Relaxed structures: Pmn21 Cu2MgSiS4(010) on P-4m2 CdZnTe2(100) [zincblende (110)]

3 cells of Cu2MgSiS4(010) on 5 of CdZnTe2(100), with [001] along [001]; the film is strained by +3.7% and −1.6% in the plane and −0.5% along its normal. The learned potential PET-MAD placed the film on the substrate, for up to three pairs of terminations. DFT then relaxed up to 6 Å on each side of the interface, with the rest of the substrate held and the rest of the film rigid, and the same atoms of each slab alone.

The strained slab of Pmn21 Cu2MgSiS4(010) alone (36 Cu, 18 Mg, 72 S and 18 Si atoms), relaxed in r2SCAN+rVV10:
144
Lattice="0 6.3806 0 -22.1525 0 0 0 0 30.24" pbc="T T F"
S -19.957 1.368 6.583
S -16.524 1.368 6.582
S -12.572 1.368 6.583
S -9.139 1.368 6.581
S -5.189 1.369 6.582
S -1.756 1.367 6.582
Cu -20.038 3.494 7.212
Cu -16.446 3.494 7.212
Cu -12.654 3.494 7.212
Cu -9.062 3.494 7.212
Cu -5.27 3.494 7.212
Cu -1.678 3.493 7.212
S -18.242 4.811 7.436
S -10.858 4.812 7.436
S -3.473 4.812 7.436
Si -18.24 0.627 7.597
Si -10.855 0.627 7.597
Si -3.473 0.627 7.597
Mg -21.933 0.63 7.817
Mg -14.548 0.631 7.817
Mg -7.164 0.631 7.817
S -21.934 4.492 7.888
S -14.55 4.493 7.888
S -7.166 4.493 7.888
S -18.239 1.24 9.664
S -10.854 1.24 9.664
S -3.47 1.24 9.664
Mg -18.241 3.741 9.694
Mg -10.857 3.742 9.694
Mg -3.473 3.741 9.694
Si -21.933 3.8 9.929
Si -14.549 3.8 9.929
Si -7.165 3.801 9.929
S -21.931 1.653 10.038
S -14.547 1.653 10.038
S -7.163 1.653 10.038
Cu -20.078 0.527 10.841
Cu -16.399 0.522 10.838
Cu -12.694 0.527 10.841
Cu -9.015 0.522 10.838
Cu -5.309 0.527 10.841
Cu -1.631 0.522 10.838
S -20.214 4.609 10.917
S -16.268 4.605 10.919
S -12.83 4.609 10.917
S -8.884 4.605 10.919
S -5.446 4.609 10.917
S -1.5 4.605 10.919
S -19.939 1.425 12.973
S -16.527 1.415 12.975
S -12.555 1.425 12.973
S -9.143 1.415 12.975
S -5.171 1.425 12.973
S -1.759 1.415 12.975
Cu -20.11 3.74 13.057
Cu -16.398 3.717 13.054
Cu -12.725 3.74 13.057
Cu -9.014 3.717 13.054
Cu -5.341 3.74 13.057
Cu -1.63 3.717 13.054
S -18.242 4.833 13.883
S -10.858 4.833 13.883
S -3.473 4.833 13.883
Si -18.233 0.606 13.987
Si -10.849 0.606 13.987
Si -3.465 0.606 13.987
Mg -21.923 0.584 14.165
Mg -14.539 0.584 14.165
Mg -7.155 0.584 14.165
S -21.943 4.474 14.224
S -14.558 4.474 14.224
S -7.174 4.474 14.224
S -18.25 1.284 16.017
S -10.866 1.284 16.017
S -3.482 1.284 16.017
Mg -18.233 3.774 16.081
Mg -10.849 3.774 16.081
Mg -3.465 3.774 16.081
Si -21.928 3.8 16.254
Si -14.544 3.8 16.254
Si -7.16 3.8 16.254
S -21.935 1.647 16.36
S -14.551 1.647 16.36
S -7.166 1.647 16.36
Cu -20.09 0.531 17.188
Cu -16.419 0.546 17.182
Cu -12.706 0.531 17.188
Cu -9.034 0.546 17.182
Cu -5.322 0.531 17.188
Cu -1.65 0.546 17.182
S -20.223 4.612 17.266
S -16.249 4.614 17.269
S -12.839 4.612 17.266
S -8.865 4.614 17.269
S -5.454 4.612 17.266
S -1.481 4.614 17.269
S -19.959 1.423 19.316
S -16.523 1.426 19.317
S -12.575 1.423 19.316
S -9.139 1.426 19.317
S -5.19 1.423 19.316
S -1.754 1.426 19.317
Cu -20.1 3.721 19.407
Cu -16.375 3.726 19.41
Cu -12.716 3.721 19.407
Cu -8.991 3.726 19.41
Cu -5.331 3.721 19.407
Cu -1.606 3.726 19.41
S -18.241 4.841 20.187
S -10.857 4.841 20.187
S -3.472 4.841 20.187
Si -18.24 0.607 20.307
Si -10.856 0.607 20.307
Si -3.471 0.607 20.307
Mg -21.933 0.563 20.538
Mg -14.549 0.563 20.538
Mg -7.165 0.563 20.538
S -21.929 4.445 20.575
S -14.545 4.445 20.575
S -7.161 4.445 20.575
S -18.244 1.299 22.342
S -10.86 1.299 22.342
S -3.476 1.299 22.342
Mg -18.239 3.823 22.421
Mg -10.855 3.823 22.421
Mg -3.471 3.823 22.421
Si -21.932 3.805 22.643
Si -14.548 3.805 22.643
Si -7.164 3.805 22.643
S -21.937 1.62 22.805
S -14.553 1.62 22.805
S -7.168 1.62 22.805
Cu -20.14 0.283 22.993
Cu -16.351 0.283 22.995
Cu -12.756 0.283 22.993
Cu -8.967 0.283 22.995
Cu -5.371 0.283 22.993
Cu -1.583 0.283 22.995
S -20.222 4.555 23.656
S -16.259 4.556 23.656
S -12.838 4.555 23.656
S -8.875 4.556 23.656
S -5.454 4.555 23.656
S -1.491 4.556 23.656

The interface (25 Cd, 36 Cu, 18 Mg, 72 S, 18 Si, 50 Te and 25 Zn atoms), relaxed in r2SCAN+rVV10:
244
Lattice="0 6.3806 0 -22.1525 0 0 0 0 53.76" pbc="T T F"
Te -19.942 4.465 7.233
Te -15.511 4.465 7.233
Te -11.08 4.465 7.233
Te -6.65 4.465 7.233
Te -2.219 4.465 7.233
Cd -17.726 5.92 7.952
Cd -13.295 5.92 7.952
Cd -8.865 5.92 7.952
Cd -4.434 5.92 7.952
Cd -0.004 5.92 7.952
Zn -19.94 3.23 9.539
Zn -15.509 3.23 9.539
Zn -11.079 3.23 9.539
Zn -6.648 3.23 9.539
Zn -2.218 3.23 9.539
Te -17.725 1.747 9.598
Te -13.294 1.747 9.598
Te -8.864 1.747 9.598
Te -4.434 1.747 9.598
Te -0.003 1.747 9.598
Cd -17.722 0 11.802
Cd -13.291 0 11.802
Cd -8.861 0 11.802
Cd -4.431 0 11.802
Cd 0 0 11.802
Te -19.937 4.653 11.802
Te -15.507 4.653 11.802
Te -11.076 4.653 11.802
Te -6.646 4.653 11.802
Te -2.215 4.653 11.802
Te -17.722 1.727 14.017
Te -13.291 1.727 14.017
Te -8.861 1.727 14.017
Te -4.431 1.727 14.017
Te 0 1.727 14.017
Zn -19.937 3.19 14.017
Zn -15.507 3.19 14.017
Zn -11.076 3.19 14.017
Zn -6.646 3.19 14.017
Zn -2.215 3.19 14.017
Cd -17.722 0 16.233
Cd -13.291 0 16.233
Cd -8.861 0 16.233
Cd -4.431 0 16.233
Cd 0 0 16.233
Te -19.937 4.653 16.233
Te -15.507 4.653 16.233
Te -11.076 4.653 16.233
Te -6.646 4.653 16.233
Te -2.215 4.653 16.233
Te -17.722 1.727 18.448
Te -13.291 1.727 18.448
Te -8.861 1.727 18.448
Te -4.431 1.727 18.448
Te 0 1.727 18.448
Zn -19.937 3.19 18.448
Zn -15.507 3.19 18.448
Zn -11.076 3.19 18.448
Zn -6.646 3.19 18.448
Zn -2.215 3.19 18.448
Cd -17.722 0 20.663
Cd -13.291 0 20.663
Cd -8.861 0 20.663
Cd -4.431 0 20.663
Cd 0 0 20.663
Te -19.937 4.653 20.663
Te -15.507 4.653 20.663
Te -11.076 4.653 20.663
Te -6.646 4.653 20.663
Te -2.215 4.653 20.663
Te -17.724 1.735 22.842
Zn -6.648 3.188 22.845
Te -13.289 1.7 22.894
Te -8.867 1.731 22.879
Te -4.429 1.731 22.88
Te -0.008 1.702 22.893
Zn -19.962 3.172 22.869
Zn -15.487 3.172 22.869
Zn -11.081 3.186 22.873
Zn -2.217 3.187 22.872
Cd -17.722 6.295 24.948
Te -6.647 4.794 24.959
Cd -22.104 0.002 25.133
Te -19.94 4.583 25.118
Te -15.508 4.579 25.122
Te -11.102 4.69 25.072
Te -2.193 4.692 25.07
Cd -13.344 6.379 25.134
Cd -8.929 0.06 25.151
Cd -4.367 0.061 25.152
Zn -6.651 2.891 26.676
Zn -19.796 2.976 27.222
Zn -15.661 2.97 27.227
Zn -11.166 3.171 27.206
Zn -2.135 3.171 27.202
Te -17.732 1.372 27.305
Te -22.149 1.649 27.396
Te -13.304 1.647 27.397
Te -8.858 1.74 27.366
Te -4.442 1.742 27.367
S -11.934 4.616 29.331
S -1.355 4.618 29.332
S -19.444 4.431 29.39
S -15.999 4.43 29.389
Cu -12.244 0.509 29.535
Cu -1.045 0.511 29.538
S -8.584 4.694 29.554
S -4.703 4.696 29.556
Cu -8.598 0.595 29.73
Cu -4.693 0.596 29.731
Cu -19.446 0.275 29.858
Cu -15.986 0.271 29.872
S -10.47 1.711 30.487
S -2.82 1.712 30.488
Si -17.721 3.688 30.495
Si -10.279 3.878 30.52
Si -3.007 3.879 30.521
Mg -21.533 3.721 30.594
Mg -13.909 3.722 30.593
S -6.646 1.326 30.747
S -17.718 1.542 30.663
S -21.35 1.213 30.776
S -14.087 1.214 30.78
Mg -6.644 3.828 30.755
S -17.718 4.415 32.51
Mg -10.318 0.589 32.632
Mg -2.97 0.589 32.633
S -10.387 4.494 32.571
S -2.897 4.495 32.572
Mg -17.72 0.487 32.838
Si -21.404 0.569 32.808
Si -14.035 0.569 32.811
Si -6.645 0.652 32.779
S -21.395 4.786 32.827
S -14.041 4.786 32.827
S -6.643 4.882 32.954
Cu -19.566 3.702 33.729
Cu -15.869 3.697 33.727
Cu -12.218 3.688 33.734
Cu -8.515 3.747 33.706
Cu -1.066 3.684 33.73
Cu -4.769 3.752 33.708
S -12.331 1.389 33.815
S -8.348 1.447 33.818
S -0.955 1.385 33.815
S -4.941 1.45 33.816
S -19.729 1.402 33.857
S -15.711 1.398 33.86
Cu -15.877 0.505 35.949
Cu -8.493 0.505 35.949
Cu -1.109 0.505 35.949
S -19.418 4.593 35.868
S -16.006 4.584 35.869
S -12.034 4.593 35.868
S -8.622 4.584 35.869
S -4.65 4.593 35.868
S -1.238 4.584 35.869
Cu -19.588 0.528 35.952
Cu -12.204 0.528 35.952
Cu -4.82 0.528 35.952
S -17.721 1.621 36.778
S -10.336 1.621 36.778
S -2.952 1.621 36.778
Si -17.712 3.775 36.882
Si -10.328 3.775 36.882
Si -2.944 3.775 36.882
S -21.422 1.262 37.118
S -14.037 1.262 37.118
S -6.653 1.262 37.118
Mg -21.402 3.752 37.059
Mg -14.018 3.752 37.059
Mg -6.634 3.752 37.059
S -17.729 4.452 38.911
S -10.345 4.452 38.911
S -2.961 4.452 38.911
Mg -17.712 0.562 38.975
Mg -10.328 0.562 38.975
Mg -2.944 0.562 38.975
Si -21.407 0.589 39.148
Si -14.023 0.589 39.148
Si -6.639 0.589 39.148
S -21.414 4.816 39.255
S -14.03 4.816 39.255
S -6.645 4.816 39.255
Cu -19.569 3.7 40.082
Cu -15.898 3.715 40.077
Cu -12.185 3.7 40.082
Cu -8.514 3.715 40.077
Cu -4.801 3.7 40.082
Cu -1.129 3.715 40.077
S -19.702 1.4 40.161
S -15.728 1.402 40.164
S -12.318 1.4 40.161
S -8.344 1.402 40.164
S -4.933 1.4 40.161
S -0.96 1.402 40.164
S -19.438 4.591 42.211
S -16.002 4.595 42.212
S -12.053 4.591 42.211
S -8.618 4.595 42.212
S -4.669 4.591 42.211
S -1.234 4.595 42.212
Cu -19.579 0.51 42.301
Cu -15.854 0.514 42.305
Cu -12.195 0.51 42.301
Cu -8.47 0.514 42.305
Cu -4.81 0.51 42.301
Cu -1.085 0.514 42.305
S -17.72 1.629 43.082
S -10.335 1.629 43.082
S -2.951 1.629 43.082
Si -17.719 3.776 43.201
Si -10.335 3.776 43.201
Si -2.95 3.776 43.201
Mg -21.412 3.732 43.432
Mg -14.028 3.732 43.432
Mg -6.644 3.732 43.432
S -21.408 1.233 43.469
S -14.024 1.233 43.469
S -6.64 1.233 43.469
S -17.724 4.468 45.237
S -10.339 4.468 45.237
S -2.955 4.468 45.237
Mg -17.718 0.612 45.315
Mg -10.334 0.612 45.315
Mg -2.95 0.612 45.315
Si -21.411 0.594 45.538
Si -14.027 0.594 45.538
Si -6.643 0.594 45.538
S -21.416 4.789 45.699
S -14.031 4.789 45.699
S -6.647 4.789 45.699
Cu -19.619 3.452 45.888
Cu -15.83 3.452 45.89
Cu -12.235 3.452 45.888
Cu -8.446 3.452 45.89
Cu -4.85 3.452 45.888
Cu -1.062 3.452 45.89
S -19.701 1.343 46.551
S -15.738 1.344 46.551
S -12.317 1.343 46.551
S -8.354 1.344 46.551
S -4.932 1.343 46.551
S -0.97 1.344 46.551
